Relaxed structures from a DFT study of Ti on B's site at the coherent twin boundary on (111) in BN (F-43m)

They can include metastable forms and reference structures, such as a clean host or a free molecule. Learned potentials proposed many of the starting structures, and made any amorphous part.

A guest at one site (B191N192Ti, charge +1), relaxed in r2SCAN:
384
Lattice="7.6573 -4.4209 0 0 8.8419 0 0 0 33.382" pbc="T T T"
N 3.823 -2.207 1.524
N 6.38 -2.211 1.528
N 0 0 1.531
N 2.553 0.001 1.528
N 5.105 0 1.533
N 1.278 2.21 1.528
N 3.835 2.214 1.524
N 6.382 2.209 1.528
N 0 4.414 1.524
N 2.553 4.421 1.533
N 5.104 4.422 1.528
N 1.276 6.63 1.528
B 5.094 -2.941 2.028
B 1.278 -0.738 2.036
B 3.827 -0.735 2.041
B 6.38 -0.74 2.041
B 0 1.475 2.036
B 2.564 1.48 2.028
B 5.108 1.474 2.041
B 1.277 3.681 2.041
B 3.831 3.686 2.041
B 6.38 3.683 2.036
B 0 5.881 2.028
B 2.55 5.895 2.041
N 5.082 -2.934 3.589
N 1.279 -0.738 3.62
N 3.826 -0.732 3.62
N 6.379 -0.742 3.62
N 0 1.476 3.62
N 2.576 1.487 3.589
N 5.111 1.474 3.62
N 1.279 3.679 3.62
N 3.832 3.689 3.62
N 6.379 3.683 3.62
N 0 5.868 3.589
N 2.547 5.895 3.62
B 6.34 -3.661 4.086
B 2.555 -1.475 4.137
B 5.095 -1.465 4.132
B 3.842 0.741 4.132
B 6.379 0.723 4.132
B 1.317 0.76 4.086
B 0 2.949 4.137
B 5.103 2.946 4.137
B 2.563 2.956 4.132
B 1.279 5.144 4.132
B 3.816 5.162 4.132
B 0 7.321 4.086
N 6.185 -3.571 5.632
N 1.473 0.85 5.632
N 0 7.141 5.632
N 2.549 -1.472 5.715
N 5.081 -1.448 5.716
N 3.864 0.745 5.716
N 6.371 0.703 5.716
N 0 2.943 5.715
N 5.109 2.949 5.715
N 2.577 2.973 5.716
N 1.287 5.123 5.716
N 3.794 5.166 5.716
B 3.82 -2.206 6.245
B 6.34 -2.157 6.237
Ti 0 0 6.246
B 2.62 0.009 6.237
B 5.105 0 6.243
B 6.356 2.148 6.237
B 3.838 2.215 6.246
B 1.318 2.264 6.237
B 0 4.411 6.245
B 2.553 4.421 6.243
B 5.038 4.43 6.237
B 1.302 6.569 6.237
N 3.827 -2.21 7.81
N 6.378 -2.21 7.812
N 2.555 0.003 7.812
N 5.105 0 7.812
N 1.28 2.21 7.812
N 3.831 2.211 7.81
N 6.383 2.207 7.812
N 0 4.419 7.81
N 2.553 4.421 7.812
N 5.103 4.424 7.812
N 1.275 6.628 7.812
N 0 0 8.052
B 3.835 -0.738 8.349
B 6.379 -0.731 8.349
B 5.101 1.469 8.349
B 1.279 3.69 8.349
B 3.823 3.683 8.349
B 2.557 5.89 8.349
B 5.1 -2.945 8.35
B 1.306 -0.754 8.408
B 0 1.508 8.408
B 2.558 1.476 8.35
B 6.352 3.667 8.408
B 0 5.889 8.35
N 5.106 -2.948 9.918
N 3.832 -0.738 9.917
N 6.38 -0.734 9.917
N 2.552 1.473 9.918
N 5.103 1.471 9.917
N 1.277 3.687 9.917
N 3.826 3.683 9.917
N 0 5.895 9.918
N 2.555 5.892 9.917
N 1.294 -0.747 9.952
N 0 1.494 9.952
N 6.364 3.674 9.952
B 3.83 -2.211 10.45
B 5.105 0 10.449
B 3.828 2.21 10.45
B 0 4.422 10.45
B 2.553 4.421 10.449
B 6.376 -2.202 10.462
B 0 0 10.474
B 2.563 0 10.462
B 1.281 2.219 10.462
B 6.376 2.202 10.463
B 5.095 4.421 10.463
B 1.281 6.623 10.462
N 3.828 -2.21 12.002
N 6.378 -2.208 12.008
N 0 0 12.011
N 2.557 0.002 12.008
N 5.105 0 12.002
N 1.28 2.213 12.008
N 3.83 2.211 12.002
N 6.381 2.206 12.008
N 0 4.42 12.002
N 2.553 4.421 12.002
N 5.101 4.423 12.008
N 1.277 6.627 12.008
B 6.378 -3.682 12.536
B 2.554 -1.474 12.533
B 5.103 -1.472 12.533
B 1.28 0.738 12.536
B 3.831 0.738 12.533
B 6.381 0.734 12.533
B 0 2.949 12.533
B 2.555 2.949 12.533
B 5.104 2.946 12.533
B 1.277 5.155 12.533
B 3.827 5.159 12.533
B 0 7.365 12.536
N 6.381 -3.684 14.084
N 2.553 -1.474 14.084
N 5.104 -1.473 14.084
N 1.277 0.737 14.084
N 3.83 0.737 14.084
N 6.381 0.735 14.084
N 0 2.947 14.084
N 2.554 2.948 14.084
N 5.105 2.947 14.084
N 1.276 5.156 14.084
N 3.828 5.158 14.084
N 0 7.367 14.084
B 5.104 -2.947 14.61
B 1.277 -0.737 14.61
B 3.829 -0.737 14.61
B 6.381 -0.737 14.61
B 0 1.474 14.61
B 2.554 1.474 14.61
B 5.106 1.473 14.61
B 1.277 3.684 14.61
B 3.829 3.684 14.61
B 6.381 3.684 14.61
B 0 5.893 14.61
B 2.552 5.894 14.61
N 5.105 -2.947 16.162
N 1.277 -0.737 16.162
N 3.829 -0.737 16.163
N 6.381 -0.737 16.163
N 0 1.474 16.162
N 2.553 1.474 16.162
N 5.105 1.474 16.163
N 1.277 3.684 16.163
N 3.829 3.684 16.163
N 6.381 3.684 16.162
N 0 5.894 16.162
N 2.553 5.894 16.163
B 3.829 -2.21 16.687
B 6.381 -2.211 16.687
B 0 0 16.687
B 2.553 0 16.687
B 5.105 0 16.687
B 1.277 2.21 16.687
B 3.829 2.21 16.687
B 6.381 2.21 16.687
B 0 4.421 16.687
B 2.553 4.421 16.687
B 5.105 4.421 16.687
B 1.277 6.631 16.687
N 3.829 -2.211 18.241
N 6.381 -2.211 18.241
N 0 0 18.241
N 2.553 0 18.241
N 5.105 0 18.241
N 1.277 2.21 18.241
N 3.829 2.21 18.241
N 6.381 2.21 18.241
N 0 4.421 18.241
N 2.553 4.421 18.241
N 5.105 4.421 18.241
N 1.277 6.631 18.241
B 6.381 -3.684 18.764
B 2.553 -1.474 18.764
B 5.105 -1.474 18.764
B 1.277 0.737 18.764
B 3.829 0.737 18.764
B 6.381 0.737 18.764
B 0 2.947 18.764
B 2.553 2.947 18.764
B 5.105 2.947 18.764
B 1.277 5.158 18.764
B 3.829 5.158 18.764
B 0 7.368 18.764
N 6.381 -3.684 20.321
N 2.553 -1.474 20.321
N 5.105 -1.474 20.321
N 1.277 0.737 20.321
N 3.829 0.737 20.321
N 6.381 0.737 20.321
N 0 2.947 20.321
N 2.553 2.947 20.321
N 5.105 2.947 20.321
N 1.277 5.158 20.321
N 3.829 5.158 20.321
N 0 7.368 20.321
B 5.105 -2.947 20.842
B 1.277 -0.737 20.842
B 3.829 -0.737 20.842
B 6.381 -0.737 20.842
B 0 1.474 20.842
B 2.553 1.474 20.842
B 5.105 1.474 20.842
B 1.277 3.684 20.842
B 3.829 3.684 20.842
B 6.381 3.684 20.842
B 0 5.894 20.842
B 2.553 5.894 20.842
N 5.105 -2.947 22.401
N 1.277 -0.737 22.401
N 3.829 -0.737 22.401
N 6.381 -0.737 22.401
N 0 1.474 22.401
N 2.553 1.474 22.401
N 5.105 1.474 22.401
N 1.277 3.684 22.401
N 3.829 3.684 22.401
N 6.381 3.684 22.401
N 0 5.894 22.401
N 2.553 5.894 22.401
B 3.829 -2.211 22.92
B 6.381 -2.211 22.92
B 0 0 22.92
B 2.553 0 22.92
B 5.105 0 22.92
B 1.277 2.21 22.92
B 3.829 2.21 22.92
B 6.381 2.21 22.92
B 0 4.421 22.92
B 2.553 4.421 22.92
B 5.105 4.421 22.92
B 1.277 6.631 22.92
N 3.829 -2.211 24.48
N 6.381 -2.211 24.48
N 0 0 24.48
N 2.553 0 24.48
N 5.105 0 24.48
N 1.277 2.21 24.48
N 3.829 2.21 24.48
N 6.381 2.21 24.48
N 0 4.421 24.48
N 2.553 4.421 24.48
N 5.105 4.421 24.48
N 1.277 6.631 24.48
B 6.381 -3.684 25.002
B 2.553 -1.474 25.002
B 5.105 -1.474 25.002
B 1.277 0.737 25.002
B 3.829 0.737 25.002
B 6.381 0.737 25.002
B 0 2.947 25.002
B 2.553 2.947 25.002
B 5.105 2.947 25.002
B 1.277 5.158 25.002
B 3.829 5.158 25.002
B 0 7.368 25.002
N 6.381 -3.684 26.578
N 2.553 -1.474 26.578
N 5.105 -1.474 26.578
N 1.277 0.737 26.578
N 3.829 0.737 26.578
N 6.381 0.737 26.578
N 0 2.947 26.578
N 2.553 2.947 26.578
N 5.105 2.947 26.578
N 1.277 5.158 26.578
N 3.829 5.158 26.578
N 0 7.368 26.578
B 3.829 -2.211 27.097
B 6.381 -2.211 27.097
B 0 0 27.097
B 2.553 0 27.097
B 5.105 0 27.097
B 1.277 2.21 27.097
B 3.829 2.21 27.097
B 6.381 2.21 27.097
B 0 4.421 27.097
B 2.553 4.421 27.097
B 5.105 4.421 27.097
B 1.277 6.631 27.097
N 3.829 -2.211 28.662
N 6.381 -2.211 28.662
N 0 0 28.661
N 2.553 0 28.662
N 5.105 0 28.662
N 1.277 2.21 28.662
N 3.829 2.21 28.662
N 6.381 2.21 28.662
N 0 4.421 28.662
N 2.553 4.421 28.662
N 5.105 4.421 28.662
N 1.277 6.631 28.662
B 5.105 -2.947 29.176
B 1.276 -0.737 29.175
B 3.829 -0.737 29.176
B 6.381 -0.737 29.176
B 0 1.473 29.175
B 2.553 1.474 29.176
B 5.105 1.473 29.176
B 1.277 3.684 29.176
B 3.829 3.684 29.176
B 6.382 3.684 29.175
B 0 5.894 29.176
B 2.553 5.894 29.176
N 5.105 -2.947 30.744
N 1.276 -0.737 30.743
N 3.829 -0.737 30.744
N 6.381 -0.737 30.744
N 0 1.473 30.743
N 2.553 1.474 30.744
N 5.105 1.473 30.744
N 1.277 3.684 30.744
N 3.829 3.684 30.744
N 6.382 3.684 30.743
N 0 5.894 30.744
N 2.553 5.894 30.744
B 6.381 -3.684 31.256
B 2.552 -1.473 31.255
B 5.105 -1.474 31.256
B 1.276 0.737 31.256
B 3.829 0.737 31.256
B 6.381 0.736 31.256
B 0 2.947 31.255
B 2.553 2.947 31.256
B 5.106 2.947 31.255
B 1.277 5.157 31.256
B 3.829 5.158 31.256
B 0 7.368 31.256
N 6.381 -3.684 32.827
N 2.552 -1.473 32.825
N 5.105 -1.473 32.827
N 1.276 0.737 32.827
N 3.83 0.737 32.827
N 6.381 0.736 32.827
N 0 2.946 32.825
N 2.553 2.948 32.827
N 5.106 2.948 32.825
N 1.277 5.157 32.827
N 3.828 5.158 32.827
N 0 7.368 32.827
B 3.826 -2.209 33.336
B 6.381 -2.21 33.337
B 0 0 33.337
B 2.553 0 33.337
B 5.105 0 33.339
B 1.277 2.211 33.337
B 3.832 2.212 33.336
B 6.381 2.21 33.337
B 0 4.417 33.336
B 2.553 4.421 33.339
B 5.105 4.421 33.337
B 1.277 6.631 33.337

A guest at one site (B191N192Ti, charge +1), relaxed in r2SCAN:
384
Lattice="7.6573 -4.4209 0 0 8.8419 0 0 0 33.382" pbc="T T T"
N 3.828 -2.211 1.532
N 6.381 -2.211 1.532
N -0.001 0 1.533
N 2.552 0 1.533
N 5.104 0 1.532
N 1.276 2.21 1.533
N 3.828 2.21 1.532
N 6.381 2.21 1.532
N 0 4.421 1.532
N 2.552 4.421 1.532
N 5.104 4.421 1.532
N 1.276 6.631 1.532
B 5.105 -2.947 2.046
B 1.276 -0.737 2.046
B 3.828 -0.737 2.046
B 6.381 -0.737 2.046
B 0 1.473 2.046
B 2.552 1.474 2.046
B 5.104 1.474 2.046
B 1.276 3.684 2.046
B 3.828 3.684 2.046
B 6.381 3.684 2.046
B 0 5.895 2.046
B 2.552 5.895 2.046
N 5.105 -2.947 3.614
N 1.276 -0.737 3.615
N 3.828 -0.737 3.615
N 6.381 -0.737 3.614
N 0 1.473 3.615
N 2.552 1.473 3.615
N 5.104 1.473 3.614
N 1.276 3.684 3.615
N 3.828 3.684 3.614
N 6.38 3.684 3.615
N 0 5.895 3.614
N 2.552 5.895 3.614
B 6.381 -3.684 4.127
B 2.552 -1.474 4.127
B 5.105 -1.474 4.126
B 1.276 0.737 4.127
B 3.828 0.737 4.127
B 6.381 0.737 4.125
B 0 2.947 4.127
B 2.552 2.947 4.127
B 5.104 2.947 4.126
B 1.276 5.158 4.126
B 3.828 5.158 4.125
B -0.001 7.368 4.127
N 6.38 -3.684 5.698
N 2.552 -1.474 5.698
N 5.105 -1.474 5.697
N 1.276 0.737 5.699
N 3.828 0.737 5.698
N 6.381 0.737 5.694
N -0.001 2.947 5.698
N 2.552 2.947 5.698
N 5.104 2.947 5.697
N 1.276 5.159 5.697
N 3.828 5.158 5.694
N -0.001 7.368 5.698
B 6.381 -2.211 6.208
B 2.552 0 6.208
B 5.106 0 6.206
B 7.656 0.002 6.206
B 1.276 2.211 6.208
B 3.828 2.21 6.208
B 6.38 2.209 6.206
B 2.553 4.423 6.206
B 5.102 4.421 6.206
B 7.656 4.421 6.208
B 1.276 6.631 6.208
B 3.829 6.629 6.206
N 6.381 -2.211 7.783
N 2.554 -0.001 7.783
N 5.109 -0.001 7.777
N 7.655 0.004 7.777
N 1.276 2.213 7.783
N 3.827 2.21 7.783
N 6.378 2.207 7.777
N 2.553 4.425 7.777
N 5.1 4.42 7.777
N 7.655 4.42 7.783
N 1.276 6.632 7.783
N 3.831 6.628 7.777
B 7.655 -2.947 8.293
B 3.84 -0.744 8.285
B 6.384 -0.737 8.297
B 2.553 1.474 8.293
B 5.103 1.471 8.297
B 7.655 1.476 8.297
B 1.276 3.698 8.285
B 3.825 3.684 8.297
B 6.369 3.677 8.285
B 2.554 5.897 8.297
B 5.106 5.891 8.297
B 1.276 8.103 8.293
N 7.655 -2.946 9.889
N 3.852 -0.751 9.859
N 6.387 -0.737 9.888
N 2.554 1.475 9.889
N 5.101 1.468 9.888
N 7.653 1.479 9.888
N 1.276 3.712 9.859
N 3.822 3.684 9.888
N 6.357 3.67 9.859
N 2.556 5.9 9.888
N 5.107 5.889 9.888
N 1.276 8.102 9.889
B 6.379 -2.21 10.407
B 2.593 -0.024 10.359
B 5.118 -0.005 10.403
B 7.654 0.014 10.403
B 3.83 2.211 10.407
B 6.37 2.201 10.403
B 1.276 2.257 10.359
B 2.555 4.435 10.403
B 5.091 4.416 10.403
B 7.616 4.397 10.359
B 1.276 6.629 10.407
B 3.839 6.622 10.403
N 2.748 -0.113 11.903
N 1.276 2.437 11.903
N 7.461 4.308 11.903
N 6.384 -2.213 11.984
N 5.139 -0.008 11.986
N 7.646 0.034 11.986
N 3.824 2.208 11.984
N 6.356 2.184 11.986
N 5.069 4.413 11.986
N 2.562 4.455 11.986
N 1.276 6.636 11.984
N 3.853 6.605 11.986
B 5.113 -1.479 12.515
B 7.631 -1.411 12.507
Ti 1.275 0.737 12.522
B 3.895 0.727 12.507
B 6.381 0.737 12.513
B 5.096 2.942 12.515
B 7.615 2.894 12.507
B 2.577 3.01 12.507
B 6.314 5.148 12.507
B 1.276 5.168 12.515
B 3.828 5.158 12.513
B 2.593 7.315 12.507
N 2.555 -1.474 14.082
N 5.106 -1.475 14.081
N 3.83 0.734 14.082
N 6.381 0.737 14.083
N 5.103 2.946 14.081
N 7.654 2.946 14.082
N 0 2.95 14.082
N 2.551 2.95 14.082
N 1.276 5.159 14.081
N 3.828 5.158 14.083
N 6.379 5.155 14.082
N 1.276 0.737 14.33
B 3.833 -0.74 14.615
B 6.375 -0.733 14.616
B 5.111 1.476 14.616
B 7.656 1.467 14.616
B 1.276 3.689 14.615
B 3.833 3.688 14.616
B 6.376 3.681 14.615
B 2.553 5.888 14.616
B 5.098 5.897 14.616
B 7.626 -2.93 14.675
B 2.582 1.491 14.675
B 1.276 8.07 14.675
N 5.102 -2.946 16.171
N 7.637 -2.936 16.207
N 3.828 -0.737 16.17
N 6.378 -0.736 16.171
N 2.572 1.485 16.207
N 5.107 1.475 16.171
N 1.276 3.684 16.17
N 3.831 3.685 16.171
N 6.381 3.684 16.17
N 0 5.891 16.171
N 2.552 5.891 16.171
N 1.276 8.082 16.207
B 6.368 -2.204 16.718
B 2.559 -0.004 16.717
B 5.105 0.002 16.701
B 7.655 -0.001 16.701
B 1.276 2.218 16.717
B 3.84 2.217 16.718
B 6.382 2.209 16.701
B 2.554 4.42 16.701
B 5.104 4.423 16.701
B 7.65 4.417 16.717
B 1.276 6.617 16.718
B 3.826 6.63 16.701
N 6.374 -2.207 18.263
N 2.554 -0.001 18.261
N 5.104 0.001 18.254
N 7.656 -0.001 18.254
N 1.276 2.213 18.261
N 3.834 2.214 18.263
N 6.382 2.21 18.254
N 2.553 4.42 18.254
N 5.105 4.422 18.254
N 7.655 4.42 18.261
N 1.276 6.624 18.263
N 3.827 6.631 18.254
B 6.378 -3.683 18.786
B 5.101 -1.472 18.786
B 7.654 -1.472 18.786
B 1.276 0.737 18.787
B 3.831 0.738 18.786
B 6.381 0.737 18.782
B 2.554 2.949 18.786
B 5.107 2.949 18.786
B 7.656 2.944 18.786
B 1.276 5.154 18.786
B 3.828 5.158 18.782
B 2.552 7.365 18.786
N 6.38 -3.684 20.336
N 5.102 -1.473 20.336
N 7.656 -1.473 20.336
N 1.276 0.737 20.336
N 3.829 0.737 20.336
N 6.381 0.737 20.334
N 2.553 2.948 20.336
N 5.106 2.948 20.336
N 1.276 5.155 20.336
N 3.828 5.158 20.334
N -0.001 7.367 20.336
N 2.552 7.367 20.336
B 5.103 -2.947 20.862
B 7.656 -2.947 20.862
B 3.828 -0.737 20.863
B 6.38 -0.736 20.862
B 2.552 1.474 20.862
B 5.105 1.474 20.862
B 1.276 3.684 20.863
B 3.829 3.684 20.862
B 6.381 3.684 20.863
B -0.001 5.893 20.862
B 2.552 5.893 20.862
B 1.276 8.104 20.862
N 5.104 -2.947 22.414
N 1.276 -0.737 22.415
N 3.828 -0.737 22.415
N 6.38 -0.737 22.414
N -0.001 1.474 22.415
N 2.552 1.474 22.415
N 5.105 1.474 22.414
N 1.276 3.684 22.415
N 3.828 3.684 22.414
N 6.381 3.684 22.415
N -0.001 5.894 22.414
N 2.552 5.894 22.414
B 3.828 -2.211 22.939
B 6.38 -2.21 22.938
B 0 0 22.939
B 2.552 0 22.939
B 5.104 0 22.939
B 1.276 2.21 22.939
B 3.828 2.21 22.938
B 6.381 2.21 22.939
B -0.001 4.421 22.939
B 2.552 4.421 22.939
B 5.104 4.421 22.939
B 1.276 6.631 22.938
N 3.828 -2.211 24.493
N 6.38 -2.211 24.493
N 0 0 24.493
N 2.552 0 24.493
N 5.104 0 24.493
N 1.276 2.21 24.493
N 3.828 2.21 24.493
N 6.381 2.21 24.493
N -0.001 4.421 24.493
N 2.552 4.421 24.493
N 5.104 4.421 24.493
N 1.276 6.631 24.493
B 6.381 -3.684 25.02
B 2.552 -1.474 25.02
B 5.104 -1.474 25.02
B 1.276 0.737 25.02
B 3.828 0.737 25.02
B 6.381 0.737 25.02
B -0.001 2.947 25.02
B 2.552 2.947 25.02
B 5.104 2.947 25.02
B 1.276 5.158 25.02
B 3.828 5.158 25.02
B 0 7.368 25.02
N 6.381 -3.684 26.589
N 2.552 -1.474 26.589
N 5.104 -1.474 26.589
N 1.276 0.737 26.59
N 3.828 0.737 26.589
N 6.381 0.737 26.589
N -0.001 2.947 26.589
N 2.552 2.947 26.589
N 5.104 2.947 26.589
N 1.276 5.158 26.589
N 3.828 5.158 26.589
N 0 7.368 26.589
B 3.828 -2.211 27.113
B 6.381 -2.211 27.113
B -0.001 0 27.113
B 2.552 0 27.113
B 5.104 0 27.113
B 1.276 2.21 27.113
B 3.828 2.21 27.113
B 6.381 2.21 27.113
B -0.001 4.421 27.113
B 2.552 4.421 27.113
B 5.104 4.421 27.113
B 1.276 6.631 27.113
N 3.828 -2.211 28.671
N 6.381 -2.211 28.671
N -0.001 0 28.671
N 2.552 0 28.671
N 5.104 0 28.671
N 1.276 2.21 28.671
N 3.828 2.21 28.671
N 6.381 2.21 28.671
N -0.001 4.421 28.671
N 2.552 4.421 28.671
N 5.104 4.421 28.671
N 1.276 6.631 28.671
B 5.104 -2.947 29.191
B 1.276 -0.737 29.191
B 3.828 -0.737 29.191
B 6.381 -0.737 29.191
B -0.001 1.474 29.191
B 2.552 1.474 29.191
B 5.104 1.474 29.191
B 1.276 3.684 29.191
B 3.828 3.684 29.191
B 6.381 3.684 29.191
B -0.001 5.894 29.191
B 2.552 5.894 29.191
N 5.104 -2.947 30.752
N 1.276 -0.737 30.752
N 3.828 -0.737 30.752
N 6.381 -0.737 30.752
N 0 1.474 30.752
N 2.552 1.474 30.752
N 5.104 1.474 30.752
N 1.276 3.684 30.752
N 3.828 3.684 30.752
N 6.381 3.684 30.752
N -0.001 5.894 30.752
N 2.552 5.894 30.752
B 6.381 -3.684 31.269
B 2.552 -1.474 31.269
B 5.104 -1.474 31.269
B 1.276 0.737 31.269
B 3.828 0.737 31.269
B 6.381 0.737 31.269
B 0 2.947 31.269
B 2.552 2.947 31.269
B 5.104 2.947 31.269
B 1.276 5.158 31.269
B 3.828 5.158 31.269
B -0.001 7.368 31.269
N 6.381 -3.684 32.833
N 2.552 -1.474 32.833
N 5.104 -1.474 32.833
N 1.276 0.737 32.833
N 3.828 0.737 32.833
N 6.381 0.737 32.833
N 0 2.947 32.833
N 2.552 2.947 32.833
N 5.104 2.947 32.833
N 1.276 5.158 32.833
N 3.828 5.158 32.833
N -0.001 7.368 32.833
B 3.828 -2.211 33.348
B 6.381 -2.211 33.348
B -0.001 0 33.349
B 2.552 0 33.349
B 5.104 0 33.348
B 1.276 2.21 33.349
B 3.828 2.21 33.348
B 6.381 2.21 33.348
B 0 4.421 33.348
B 2.552 4.421 33.348
B 5.104 4.421 33.348
B 1.276 6.631 33.348
